Relaxed structures from a DFT study of these cases:
- MoCl5 adsorbed on a full inhibitor layer of butylsilane (bound by SiH3(nBu) + H* → SiC4H11* + H2; 2.7 per nm²) on amorphous Al2O3 with 7.2 OH per nm²
- the reaction O-[C4H11Si]* + MoCl5 → O-MoCl4* + [C4H11Si]Cl at a full inhibitor layer of butylsilane (bound by SiH3(nBu) + H* → SiC4H11* + H2; 2.7 per nm²) on amorphous Al2O3 with 7.2 OH per nm²
- the reaction MoCl5 → MoCl4* + Cl* at a full inhibitor layer of butylsilane (bound by SiH3(nBu) + H* → SiC4H11* + H2; 2.7 per nm²) on amorphous Al2O3 with 7.2 OH per nm²
- the reaction O-H* + MoCl5 → O-MoCl4* + HCl at a full inhibitor layer of butylsilane (bound by SiH3(nBu) + H* → SiC4H11* + H2; 2.7 per nm²) on amorphous Al2O3 with 7.2 OH per nm²
- MoCl5 adsorbed on a full inhibitor layer of butylsilane (bound by SiH3(nBu) + H* → SiC4H11* + H2; 2.7 per nm²), less one molecule per cell, on amorphous Al2O3 with 7.2 OH per nm²
- the reaction MoCl5 → MoCl4* + Cl* at a full inhibitor layer of butylsilane (bound by SiH3(nBu) + H* → SiC4H11* + H2; 2.7 per nm²), less one molecule per cell, on amorphous Al2O3 with 7.2 OH per nm²
- the reaction O-H* + MoCl5 → O-MoCl4* + HCl at a full inhibitor layer of butylsilane (bound by SiH3(nBu) + H* → SiC4H11* + H2; 2.7 per nm²), less one molecule per cell, on amorphous Al2O3 with 7.2 OH per nm²
- the reaction [C4H10Si]H* + MoCl5 → [C4H10Si]MoCl4* + HCl at a full inhibitor layer of butylsilane (bound by SiH3(nBu) + H* → SiC4H11* + H2; 2.7 per nm²), less one molecule per cell, on amorphous Al2O3 with 7.2 OH per nm²

They can include metastable forms and reference structures, such as a clean host or a free molecule. Learned potentials proposed many of the starting structures, and made any amorphous part.

A slab (Al36C8Cl5H34MoO61Si2, net moment 1 μB), relaxed in r2SCAN+rVV10 with the first 52 atoms held:
147
Lattice="10.3634 0 0 -0.0736 10.699 0 0 0 30" pbc="T T F"
H 0.559 4.656 6
H 9.607 0.713 6.199
H 5.632 10.403 6.731
O 0.467 5.129 6.829
O 9.748 10.666 6.761
H 9.216 6.821 7.071
O 5.081 10.394 7.52
H 5.85 3.325 7.611
H 1.074 0.032 7.696
O 8.667 6.339 7.703
O 9.895 2.857 7.856
O 7.309 9.059 7.923
O 7.394 1.112 8.008
O 5.21 2.731 8.013
O 2.407 3.369 8.13
Al 9.449 4.684 8.081
Al 1.776 5.05 8.104
O 2.843 6.349 8.106
Al 8.641 10.293 8.097
O 1.708 0.529 8.281
Al 1.059 2.227 8.485
Al 5.694 1.061 8.626
O 7.882 4.029 8.639
O 9.609 8.793 8.656
Al 8.473 2.212 8.85
Al 5.698 9.097 8.78
Al 8.071 7.672 8.858
O 3.776 9.044 9.201
Al 3.864 3.176 9.336
O 0.419 4.942 9.326
O 9.387 0.712 9.424
Al 3.141 7.388 9.432
O 4.031 1.361 9.509
O 6.329 7.542 9.528
Al 2.936 10.63 9.5
O 5.972 10.427 9.972
Al 6.879 4.149 10.114
O 0.801 2.328 10.245
O 5.134 4.168 10.174
Al 10.305 8.272 10.16
O 1.593 7.613 10.329
O 9.011 7.104 10.36
O 7.605 2.534 10.503
O 2.728 4.054 10.619
Al 0.226 0.58 10.739
O 4.096 6.629 10.674
Al 0.954 4.024 10.781
O 1.936 10.629 10.955
O 7.274 5.504 11.122
Al 5.875 6.843 11.183
O 9.971 9.604 11.252
Al 4.009 4.947 11.604
Al 5.887 10.129 11.641
Al 8.894 5.927 11.694
O 10.044 4.532 11.943
Al 8.024 1.821 12.086
Al 2 7.266 12.082
O 9.748 1.316 12.231
O 6.384 8.458 12.186
O 4.389 10.534 12.503
O 6.888 0.569 12.561
O 2.483 5.65 12.573
O 5.232 5.972 12.617
O 0.265 7.412 12.639
Al 2.555 10.388 12.687
O 4.522 3.557 12.757
Al 10.1 9.115 12.896
O 2.728 8.535 13.07
O 7.656 3.131 13.184
O 2.317 1.406 13.348
O 8.612 5.916 13.507
O 0.881 10.21 13.54
Al 0.401 1.184 13.739
Al 3.502 2.581 13.827
Al 6.019 3.328 13.773
Al 9.649 4.326 13.798
Al 7.082 8.518 13.862
Al 5.353 0.229 14.048
O 8.837 8.591 13.982
O 0.295 2.896 14.345
Al 2.269 5.359 14.324
Al 5.133 6.153 14.322
Al 9.971 7.009 14.407
O 5.083 1.909 14.492
O 0.54 5.483 14.499
H 1.244 3.246 14.643
O 2.617 3.732 14.775
O 6.531 7.13 14.757
O 6.662 10.019 14.759
O 6.037 4.712 14.899
O 3.498 6.582 14.878
O 3.968 9.921 14.921
O 9.449 0.883 15.013
Al 2.836 8.333 14.958
Al 7.628 5.602 15.083
O 0.972 8.003 15.16
O 8.653 4.123 15.356
Al 8.021 10.68 15.715
Al 9.225 2.522 15.921
O 8.873 6.731 15.938
H 4.007 10.002 15.892
H 0.773 8.297 16.068
O 7.701 1.574 16.463
H 8.499 8.469 16.538
H 9.341 6.32 16.679
O 2.946 8.604 16.706
O 8.269 9.356 16.885
H 2.854 2.475 17.045
H 7.061 1.724 17.168
H 5.301 2.818 17.212
O 10.284 2.695 17.251
H 0.992 5.025 17.274
H 3.803 4.777 17.436
H 6.451 4.999 17.613
Cl 5.909 7.588 17.701
H 0.658 8.798 17.718
C 2.703 2.992 18
Si 0.968 3.694 17.982
Si 2.13 8.902 18.068
C 5.208 3.321 18.184
C 3.84 4.001 18.212
Cl 5.667 10.663 18.205
H 7.343 3.709 18.438
C 6.391 4.25 18.408
H 2.334 10.303 18.53
H 2.749 2.216 18.773
Mo 7.304 9.038 18.802
H 5.22 2.533 18.943
H 2.132 6.706 19.104
Cl 8.803 7.294 19.15
H 3.716 4.522 19.169
H 6.301 4.798 19.349
H 0.519 3.984 19.373
C 2.46 7.698 19.441
Cl 8.769 10.65 19.448
H 3.543 7.626 19.605
H 0.692 8.332 20.524
C 1.74 8.079 20.736
Cl 6.37 8.758 20.845
H 2.19 8.987 21.153
H 1.31 6.072 21.353
C 1.764 6.971 21.783
H 2.806 6.714 22.006
H -0.012 7.596 22.853
C 1.034 7.358 23.061
H 1.488 8.238 23.521
H 1.053 6.551 23.795

A slab (Al36C8Cl5H34MoO61Si2, net moment 1 μB), relaxed in r2SCAN+rVV10 with the first 52 atoms held:
147
Lattice="10.3634 0 0 -0.0736 10.699 0 0 0 30" pbc="T T F"
H 0.559 4.656 6
H 9.607 0.713 6.199
H 5.632 10.403 6.731
O 0.467 5.129 6.829
O 9.748 10.666 6.761
H 9.216 6.821 7.071
O 5.081 10.394 7.52
H 5.85 3.325 7.611
H 1.074 0.032 7.696
O 8.667 6.339 7.703
O 9.895 2.857 7.856
O 7.309 9.059 7.923
O 7.394 1.112 8.008
O 5.21 2.731 8.013
O 2.407 3.369 8.13
Al 9.449 4.684 8.081
Al 1.776 5.05 8.104
O 2.843 6.349 8.106
Al 8.641 10.293 8.097
O 1.708 0.529 8.281
Al 1.059 2.227 8.485
Al 5.694 1.061 8.626
O 7.882 4.029 8.639
O 9.609 8.793 8.656
Al 8.473 2.212 8.85
Al 5.698 9.097 8.78
Al 8.071 7.672 8.858
O 3.776 9.044 9.201
Al 3.864 3.176 9.336
O 0.419 4.942 9.326
O 9.387 0.712 9.424
Al 3.141 7.388 9.432
O 4.031 1.361 9.509
O 6.329 7.542 9.528
Al 2.936 10.63 9.5
O 5.972 10.427 9.972
Al 6.879 4.149 10.114
O 0.801 2.328 10.245
O 5.134 4.168 10.174
Al 10.305 8.272 10.16
O 1.593 7.613 10.329
O 9.011 7.104 10.36
O 7.605 2.534 10.503
O 2.728 4.054 10.619
Al 0.226 0.58 10.739
O 4.096 6.629 10.674
Al 0.954 4.024 10.781
O 1.936 10.629 10.955
O 7.274 5.504 11.122
Al 5.875 6.843 11.183
O 9.971 9.604 11.252
Al 4.009 4.947 11.604
Al 5.894 10.132 11.647
Al 8.89 5.928 11.695
O 10.053 4.543 11.953
Al 8.026 1.821 12.087
Al 1.995 7.272 12.085
O 9.754 1.331 12.209
O 6.382 8.448 12.183
O 4.387 10.523 12.512
O 6.914 0.555 12.558
O 2.468 5.647 12.56
O 5.237 5.968 12.615
O 0.268 7.431 12.664
Al 2.544 10.385 12.688
O 4.512 3.569 12.778
Al 10.079 9.13 12.899
O 2.729 8.535 13.076
O 7.649 3.123 13.196
O 2.301 1.413 13.325
O 8.619 5.931 13.51
O 0.872 10.213 13.54
Al 0.39 1.19 13.717
Al 3.483 2.58 13.828
Al 6.013 3.309 13.792
Al 9.672 4.354 13.807
Al 7.071 8.498 13.857
O 8.825 8.6 13.996
Al 5.292 0.206 14.078
Al 2.271 5.353 14.306
Al 5.136 6.132 14.32
O 0.279 2.895 14.361
Al 9.975 7.037 14.427
O 5.053 1.896 14.491
O 0.549 5.502 14.532
H 1.249 3.243 14.669
O 2.582 3.721 14.777
O 3.499 6.565 14.845
O 6.519 7.123 14.777
O 6.602 9.976 14.751
O 9.363 0.88 14.899
O 6.048 4.702 14.912
O 3.88 9.951 14.943
Al 2.845 8.323 14.961
Al 7.633 5.618 15.083
O 0.991 8.015 15.199
O 8.673 4.157 15.365
Al 8.018 0.031 15.645
Al 9.159 2.498 15.812
H 3.934 10.037 15.914
O 8.882 6.747 15.951
O 7.531 1.663 16.232
H 0.869 8.101 16.16
H 9.347 6.279 16.659
O 3.042 8.499 16.716
H 8.534 8.709 16.741
H 6.898 1.827 16.938
O 8.303 9.62 16.991
O 10.13 2.35 17.197
H 4.207 6.023 17.23
H 0.435 5.225 17.531
H 2.785 5.16 17.742
H 2.176 2.88 17.805
H 1.007 7.713 17.93
Cl 5.422 10.676 17.884
H 4.686 3.726 17.996
Cl 6.467 7.561 17.969
C 3.704 5.624 18.115
Si 2.434 8.16 18.173
Si 0.771 2.979 18.292
H 8.519 4.264 18.457
C 0.274 4.775 18.523
C 4.592 4.539 18.727
H 8.829 5.965 18.782
H 5.597 4.949 18.872
Mo 7.254 9.502 18.913
C 9.189 4.949 18.997
C 3.352 6.787 19.046
H 2.351 9.372 19.03
H 0.945 5.313 19.197
Cl 8.23 0.848 19.318
H 4.262 7.217 19.483
H 0.68 2.227 19.573
Cl 9.108 8.48 19.793
H 2.75 6.449 19.897
H 3.054 3.637 19.974
C 4.09 3.978 20.051
H 4.688 3.122 20.367
H 6.964 4.12 20.524
C 9.043 4.72 20.499
H 7.211 5.857 20.732
H 9.42 3.724 20.753
H 4.137 4.726 20.845
Cl 6.05 9.205 20.797
C 7.611 4.87 20.984
H 9.691 5.435 21.019
H 7.54 4.749 22.066

A slab (Al36C8Cl5H34MoO61Si2, net moment 1 μB), relaxed in r2SCAN+rVV10 with the first 52 atoms held:
147
Lattice="10.3634 0 0 -0.0736 10.699 0 0 0 30" pbc="T T F"
H 0.559 4.656 6
H 9.607 0.713 6.199
H 5.632 10.403 6.731
O 0.467 5.129 6.829
O 9.748 10.666 6.761
H 9.216 6.821 7.071
O 5.081 10.394 7.52
H 5.85 3.325 7.611
H 1.074 0.032 7.696
O 8.667 6.339 7.703
O 9.895 2.857 7.856
O 7.309 9.059 7.923
O 7.394 1.112 8.008
O 5.21 2.731 8.013
O 2.407 3.369 8.13
Al 9.449 4.684 8.081
Al 1.776 5.05 8.104
O 2.843 6.349 8.106
Al 8.641 10.293 8.097
O 1.708 0.529 8.281
Al 1.059 2.227 8.485
Al 5.694 1.061 8.626
O 7.882 4.029 8.639
O 9.609 8.793 8.656
Al 8.473 2.212 8.85
Al 5.698 9.097 8.78
Al 8.071 7.672 8.858
O 3.776 9.044 9.201
Al 3.864 3.176 9.336
O 0.419 4.942 9.326
O 9.387 0.712 9.424
Al 3.141 7.388 9.432
O 4.031 1.361 9.509
O 6.329 7.542 9.528
Al 2.936 10.63 9.5
O 5.972 10.427 9.972
Al 6.879 4.149 10.114
O 0.801 2.328 10.245
O 5.134 4.168 10.174
Al 10.305 8.272 10.16
O 1.593 7.613 10.329
O 9.011 7.104 10.36
O 7.605 2.534 10.503
O 2.728 4.054 10.619
Al 0.226 0.58 10.739
O 4.096 6.629 10.674
Al 0.954 4.024 10.781
O 1.936 10.629 10.955
O 7.274 5.504 11.122
Al 5.875 6.843 11.183
O 9.971 9.604 11.252
Al 4.009 4.947 11.604
Al 5.885 10.125 11.638
Al 8.895 5.93 11.695
O 10.049 4.536 11.949
Al 8.023 1.82 12.085
Al 2.001 7.267 12.084
O 9.749 1.318 12.231
O 6.387 8.455 12.18
O 4.386 10.535 12.495
O 6.882 0.571 12.556
O 2.483 5.651 12.578
O 5.229 5.977 12.619
O 0.266 7.407 12.64
Al 2.555 10.386 12.682
O 4.516 3.561 12.763
Al 10.103 9.111 12.897
O 2.727 8.537 13.073
O 7.65 3.126 13.184
O 2.315 1.406 13.346
O 8.614 5.924 13.508
O 0.884 10.208 13.537
Al 0.408 1.183 13.738
Al 3.497 2.581 13.834
Al 6.015 3.328 13.776
Al 9.656 4.338 13.801
Al 7.084 8.51 13.854
Al 5.364 0.229 14.032
O 8.84 8.586 13.984
Al 2.272 5.359 14.327
Al 5.128 6.159 14.326
O 0.287 2.895 14.359
Al 9.968 7.013 14.418
O 5.078 1.904 14.488
O 0.543 5.486 14.523
H 1.237 3.244 14.671
O 6.671 10.01 14.737
O 2.612 3.732 14.783
O 6.525 7.136 14.764
O 6.035 4.717 14.896
O 3.494 6.59 14.889
O 4.014 9.885 14.914
O 9.453 0.871 15.001
Al 2.839 8.34 14.969
Al 7.622 5.613 15.08
O 0.967 8.002 15.16
O 8.646 4.136 15.342
Al 8.013 10.683 15.69
Al 9.196 2.514 15.869
H 4.113 9.968 15.88
O 8.87 6.732 15.952
H 0.766 8.342 16.049
O 7.64 1.595 16.355
H 8.492 8.481 16.553
H 9.307 6.274 16.688
O 2.883 8.642 16.726
O 8.285 9.381 16.882
H 6.987 1.788 17.036
H 5.319 2.854 17.06
H 4.235 5.09 17.179
H 1.761 5.254 17.248
O 10.182 2.679 17.254
H 2.358 0.358 17.355
H 2.854 2.987 17.354
H 0.619 9.338 17.557
Si 2.093 9.624 17.749
H 6.402 4.028 17.838
C 5.457 3.488 17.942
Cl 6.182 7.408 17.864
Cl 5.588 10.566 17.971
C 4.274 4.437 18.059
C 2.945 3.701 18.18
C 1.75 4.652 18.169
H 9.41 4.928 18.193
Si 0.084 3.843 18.347
H 5.531 2.841 18.819
Mo 7.349 9.166 18.803
H 4.408 5.1 18.92
H 1.844 5.376 18.986
H 2.942 3.106 19.102
Cl 8.614 0.354 19.28
H 3.222 7.332 19.361
Cl 9.098 7.794 19.391
C 2.51 9.358 19.537
H 10.296 3.294 19.723
H 1.498 7.458 19.66
H 3.501 9.782 19.741
C 2.471 7.884 19.939
H 1.793 9.936 20.134
Cl 6.342 8.951 20.815
H 3.371 5.59 21.237
C 2.696 7.644 21.427
H 1.644 5.752 21.562
H 3.671 8.056 21.71
C 2.628 6.168 21.794
H 1.948 8.205 21.997
H 2.813 6.007 22.858

A slab (Al36C8H34O61Si2), relaxed in r2SCAN+rVV10 with the first 52 atoms held:
141
Lattice="10.3634 0 0 -0.0736 10.699 0 0 0 27.5" pbc="T T F"
H 0.559 4.656 6
H 9.607 0.713 6.199
H 5.632 10.403 6.731
O 0.467 5.129 6.829
O 9.748 10.666 6.761
H 9.216 6.821 7.071
O 5.081 10.394 7.52
H 5.85 3.325 7.611
H 1.074 0.032 7.696
O 8.667 6.339 7.703
O 9.895 2.857 7.856
O 7.309 9.059 7.923
O 7.394 1.112 8.008
O 5.21 2.731 8.013
O 2.407 3.369 8.13
Al 9.449 4.684 8.081
Al 1.776 5.05 8.104
O 2.843 6.349 8.106
Al 8.641 10.293 8.097
O 1.708 0.529 8.281
Al 1.059 2.227 8.485
Al 5.694 1.061 8.626
O 7.882 4.029 8.639
O 9.609 8.793 8.656
Al 8.473 2.212 8.85
Al 5.698 9.097 8.78
Al 8.071 7.672 8.858
O 3.776 9.044 9.201
Al 3.864 3.176 9.336
O 0.419 4.942 9.326
O 9.387 0.712 9.424
Al 3.141 7.388 9.432
O 4.031 1.361 9.509
O 6.329 7.542 9.528
Al 2.936 10.63 9.5
O 5.972 10.427 9.972
Al 6.879 4.149 10.114
O 0.801 2.328 10.245
O 5.134 4.168 10.174
Al 10.305 8.272 10.16
O 1.593 7.613 10.329
O 9.011 7.104 10.36
O 7.605 2.534 10.503
O 2.728 4.054 10.619
Al 0.226 0.58 10.739
O 4.096 6.629 10.674
Al 0.954 4.024 10.781
O 1.936 10.629 10.955
O 7.274 5.504 11.122
Al 5.875 6.843 11.183
O 9.971 9.604 11.252
Al 4.009 4.947 11.604
Al 5.893 10.121 11.639
Al 8.888 5.932 11.7
O 10.047 4.544 11.948
Al 8.018 1.818 12.089
Al 1.991 7.272 12.086
O 9.743 1.322 12.213
O 6.373 8.448 12.19
O 4.393 10.528 12.489
O 6.886 0.558 12.581
O 2.473 5.652 12.565
O 5.238 5.968 12.618
O 0.27 7.435 12.673
Al 2.556 10.393 12.704
O 4.517 3.564 12.762
Al 10.086 9.134 12.897
O 2.738 8.53 13.074
O 7.641 3.124 13.187
O 2.298 1.434 13.302
O 8.601 5.925 13.509
O 0.879 10.218 13.545
Al 0.398 1.198 13.716
Al 3.482 2.591 13.817
Al 6.012 3.337 13.778
Al 9.652 4.356 13.804
Al 7.058 8.505 13.87
Al 5.336 0.245 14.029
O 8.806 8.629 13.957
O 0.285 2.908 14.341
Al 2.258 5.366 14.313
Al 5.127 6.14 14.321
Al 9.963 7.038 14.448
O 5.062 1.917 14.498
O 0.533 5.503 14.514
H 1.234 3.256 14.64
O 2.607 3.741 14.773
O 6.483 7.147 14.808
O 6.585 9.985 14.788
O 9.383 0.91 14.918
O 6.043 4.714 14.912
O 3.495 6.573 14.863
O 3.788 10.056 14.871
Al 2.834 8.335 14.95
Al 7.637 5.632 15.111
O 0.995 8.015 15.209
O 8.649 4.138 15.359
Al 8.019 10.652 15.656
Al 9.162 2.507 15.848
H 3.638 10.388 15.769
O 8.861 6.761 15.921
H 0.914 8.091 16.17
H 8.576 7.611 16.322
O 7.61 1.566 16.367
H 1.944 1.263 16.504
O 2.98 8.482 16.714
O 8.434 9.4 16.783
H 6.947 1.819 17.011
H 1.05 4.894 16.99
O 10.196 2.496 17.219
H 3.269 3.49 17.266
H 4.726 5.948 17.279
H 6.122 8.053 17.285
H 5.886 3.678 17.419
Si 1.335 2.064 17.635
H 7.247 5.799 17.569
H 8.944 9.601 17.569
H 2.465 5.694 17.655
C 1.731 4.903 17.85
H 4.377 10.284 17.837
C 2.442 3.547 17.98
Si 3.918 8.853 17.972
H 9.917 6.617 18.1
C 5.458 7.806 18.123
C 5.239 6.292 18.186
C 6.347 4 18.359
C 6.537 5.51 18.358
H 7.306 3.489 18.486
H 1.292 1.133 18.801
H 0.988 7.42 18.759
C 0.248 6.634 18.942
H 2.887 3.457 18.978
H 4.563 6.039 19.013
H 5.989 8.143 19.024
C 0.93 5.28 19.09
H 5.688 3.689 19.173
H 3.129 8.765 19.233
H 0.18 4.505 19.286
H 7.03 5.825 19.284
H 10.054 6.907 19.84
H 1.6 5.293 19.958

A slab (Al36C8Cl5H34MoO61Si2, net moment 1 μB), relaxed in r2SCAN+rVV10 with the first 52 atoms held:
147
Lattice="10.3634 0 0 -0.0736 10.699 0 0 0 30" pbc="T T F"
H 0.559 4.656 6
H 9.607 0.713 6.199
H 5.632 10.403 6.731
O 0.467 5.129 6.829
O 9.748 10.666 6.761
H 9.216 6.821 7.071
O 5.081 10.394 7.52
H 5.85 3.325 7.611
H 1.074 0.032 7.696
O 8.667 6.339 7.703
O 9.895 2.857 7.856
O 7.309 9.059 7.923
O 7.394 1.112 8.008
O 5.21 2.731 8.013
O 2.407 3.369 8.13
Al 9.449 4.684 8.081
Al 1.776 5.05 8.104
O 2.843 6.349 8.106
Al 8.641 10.293 8.097
O 1.708 0.529 8.281
Al 1.059 2.227 8.485
Al 5.694 1.061 8.626
O 7.882 4.029 8.639
O 9.609 8.793 8.656
Al 8.473 2.212 8.85
Al 5.698 9.097 8.78
Al 8.071 7.672 8.858
O 3.776 9.044 9.201
Al 3.864 3.176 9.336
O 0.419 4.942 9.326
O 9.387 0.712 9.424
Al 3.141 7.388 9.432
O 4.031 1.361 9.509
O 6.329 7.542 9.528
Al 2.936 10.63 9.5
O 5.972 10.427 9.972
Al 6.879 4.149 10.114
O 0.801 2.328 10.245
O 5.134 4.168 10.174
Al 10.305 8.272 10.16
O 1.593 7.613 10.329
O 9.011 7.104 10.36
O 7.605 2.534 10.503
O 2.728 4.054 10.619
Al 0.226 0.58 10.739
O 4.096 6.629 10.674
Al 0.954 4.024 10.781
O 1.936 10.629 10.955
O 7.274 5.504 11.122
Al 5.875 6.843 11.183
O 9.971 9.604 11.252
Al 4.009 4.947 11.604
Al 5.925 10.117 11.641
Al 8.888 5.93 11.698
O 10.031 4.53 11.938
Al 8.047 1.828 12.081
Al 2.002 7.274 12.076
O 9.76 1.314 12.222
O 6.405 8.438 12.197
O 4.414 10.534 12.473
O 6.909 0.575 12.58
O 2.467 5.652 12.559
O 5.23 5.986 12.628
O 4.548 3.549 12.731
O 0.286 7.455 12.666
Al 2.578 10.394 12.683
Al 10.102 9.142 12.907
O 2.759 8.536 13.049
O 7.719 3.14 13.205
O 2.323 1.435 13.318
O 8.624 5.992 13.485
O 0.909 10.222 13.532
Al 0.44 1.207 13.708
Al 3.518 2.599 13.812
Al 6.047 3.345 13.75
Al 9.516 4.366 13.809
Al 7.074 8.415 13.881
Al 5.366 0.233 14.015
O 8.826 8.685 14.033
O 0.228 2.912 14.347
Al 2.245 5.358 14.304
Al 5.143 6.122 14.341
Al 9.952 6.991 14.387
O 5.108 1.91 14.475
O 0.517 5.467 14.527
H 1.151 3.276 14.635
O 2.619 3.74 14.752
O 6.619 9.945 14.755
O 5.994 4.668 14.899
O 3.488 6.573 14.862
O 6.498 7.116 14.89
Al 2.856 8.326 14.912
O 3.883 10.011 14.857
O 9.485 0.856 14.963
O 0.999 8.003 15.16
O 8.612 4.127 15.42
Al 8.086 10.574 15.541
Al 7.474 5.558 15.6
H 3.824 10.157 15.814
Al 9.174 2.484 15.855
O 8.948 6.798 15.972
H 0.825 8.253 16.078
O 7.66 1.433 16.362
H 8.626 8.403 16.532
H 9.466 6.359 16.662
O 3.044 8.622 16.664
H 6.837 1.728 16.764
H 2.896 2.782 16.796
O 8.473 9.342 16.846
O 10.167 2.53 17.248
H 5.368 2.957 17.425
Cl 6.792 5.513 17.692
H 2.466 1.382 17.774
C 2.61 2.471 17.806
H 0.986 4.714 17.867
H 5.01 1.307 17.964
Cl 5.825 9.439 18.038
Si 0.942 3.238 18.144
H 0.97 8.371 18.064
Si 2.471 8.459 18.157
C 5.102 2.349 18.3
H 2.734 6.071 18.532
C 3.732 2.816 18.786
Mo 7.91 9.406 18.845
H 3.787 3.898 18.947
H 7.179 2.27 18.989
H 2.752 9.688 18.962
H 4.166 6.922 19.064
C 3.07 6.959 19.08
Cl 9.382 0.371 19.153
Cl 8.952 7.486 19.177
C 6.175 2.467 19.374
H 0.603 3.09 19.593
H 3.523 2.371 19.766
H 6.193 3.48 19.78
H 5.982 1.774 20.197
C 2.546 6.925 20.519
H 1.461 7.096 20.531
H 2.347 4.797 20.7
Cl 7.104 9.436 20.971
H 2.983 7.755 21.087
H 3.911 5.41 21.198
C 2.835 5.614 21.242
C 2.362 5.624 22.689
H 1.287 5.814 22.747
H 2.557 4.67 23.181
H 2.867 6.405 23.261

A slab (Al36C8Cl5H34MoO61Si2, net moment 1 μB), relaxed in r2SCAN+rVV10 with the first 52 atoms held:
147
Lattice="10.3634 0 0 -0.0736 10.699 0 0 0 30" pbc="T T F"
H 0.559 4.656 6
H 9.607 0.713 6.199
H 5.632 10.403 6.731
O 0.467 5.129 6.829
O 9.748 10.666 6.761
H 9.216 6.821 7.071
O 5.081 10.394 7.52
H 5.85 3.325 7.611
H 1.074 0.032 7.696
O 8.667 6.339 7.703
O 9.895 2.857 7.856
O 7.309 9.059 7.923
O 7.394 1.112 8.008
O 5.21 2.731 8.013
O 2.407 3.369 8.13
Al 9.449 4.684 8.081
Al 1.776 5.05 8.104
O 2.843 6.349 8.106
Al 8.641 10.293 8.097
O 1.708 0.529 8.281
Al 1.059 2.227 8.485
Al 5.694 1.061 8.626
O 7.882 4.029 8.639
O 9.609 8.793 8.656
Al 8.473 2.212 8.85
Al 5.698 9.097 8.78
Al 8.071 7.672 8.858
O 3.776 9.044 9.201
Al 3.864 3.176 9.336
O 0.419 4.942 9.326
O 9.387 0.712 9.424
Al 3.141 7.388 9.432
O 4.031 1.361 9.509
O 6.329 7.542 9.528
Al 2.936 10.63 9.5
O 5.972 10.427 9.972
Al 6.879 4.149 10.114
O 0.801 2.328 10.245
O 5.134 4.168 10.174
Al 10.305 8.272 10.16
O 1.593 7.613 10.329
O 9.011 7.104 10.36
O 7.605 2.534 10.503
O 2.728 4.054 10.619
Al 0.226 0.58 10.739
O 4.096 6.629 10.674
Al 0.954 4.024 10.781
O 1.936 10.629 10.955
O 7.274 5.504 11.122
Al 5.875 6.843 11.183
O 9.971 9.604 11.252
Al 4.009 4.947 11.604
Al 5.898 10.141 11.647
Al 8.888 5.924 11.706
O 10.027 4.519 11.941
Al 8.042 1.83 12.087
Al 2.01 7.261 12.064
O 9.758 1.32 12.226
O 6.375 8.457 12.181
O 4.395 10.535 12.516
O 6.896 0.59 12.564
O 2.475 5.642 12.555
O 5.236 5.977 12.622
O 0.27 7.413 12.618
Al 2.555 10.397 12.682
O 4.551 3.558 12.762
Al 10.102 9.12 12.895
O 2.744 8.536 13.039
O 7.723 3.139 13.226
O 2.315 1.421 13.337
O 8.591 5.917 13.525
O 0.89 10.215 13.533
Al 0.402 1.186 13.734
Al 3.511 2.589 13.825
Al 6.051 3.338 13.793
Al 9.541 4.306 13.814
Al 7.07 8.48 13.849
O 8.821 8.606 13.956
Al 5.328 0.226 14.063
Al 2.256 5.337 14.3
Al 5.151 6.132 14.332
Al 9.984 6.969 14.334
O 0.241 2.883 14.387
O 5.093 1.91 14.502
O 0.528 5.44 14.482
H 1.171 3.247 14.671
O 6.622 9.981 14.747
O 2.62 3.727 14.774
O 3.496 6.562 14.838
O 6.514 7.145 14.818
O 6.043 4.703 14.927
Al 2.84 8.314 14.903
O 3.874 9.958 14.933
O 9.421 0.852 14.974
O 0.984 8.003 15.082
Al 7.593 5.639 15.346
O 8.633 4.126 15.452
Al 8.026 10.613 15.656
Al 9.18 2.475 15.916
O 9.015 6.782 15.891
H 3.832 10.093 15.894
H 0.849 8.216 16.015
H 8.665 8.407 16.322
O 7.63 1.484 16.412
H 9.505 6.368 16.615
O 2.892 8.471 16.688
O 8.38 9.242 16.769
H 2.816 2.716 16.893
H 6.946 1.713 17.049
O 10.181 2.453 17.287
H 5.263 3.046 17.39
H 1.715 6.37 17.495
H 2.704 1.136 17.677
Cl 6.926 6.194 17.733
H 4.092 6.429 17.726
Si 2.873 7.284 17.804
Cl 5.605 9.217 17.755
C 2.652 2.219 17.856
H 5.301 1.41 18.071
C 5.163 2.474 18.323
Si 0.929 2.675 18.433
Mo 7.575 8.511 18.621
C 3.739 2.652 18.844
H 0.956 4.108 18.856
Cl 9.651 7.598 18.878
H 7.234 2.846 18.952
H 3.605 3.712 19.092
C 6.211 2.92 19.337
C 2.633 7.944 19.534
H 1.822 8.681 19.484
Cl 8.178 10.528 19.466
H 0.589 1.868 19.643
H 6.05 3.963 19.617
H 3.635 2.106 19.789
H 3.524 8.501 19.851
H 4.074 5.693 20.12
H 1.563 6.155 20.145
H 6.158 2.313 20.243
C 2.305 6.848 20.561
Cl 6.736 7.818 20.601
C 3.526 6.047 21.001
H 2.482 4.184 21.37
H 1.836 7.291 21.446
H 4.216 6.711 21.531
C 3.158 4.868 21.89
H 4.04 4.301 22.193
H 2.649 5.206 22.796
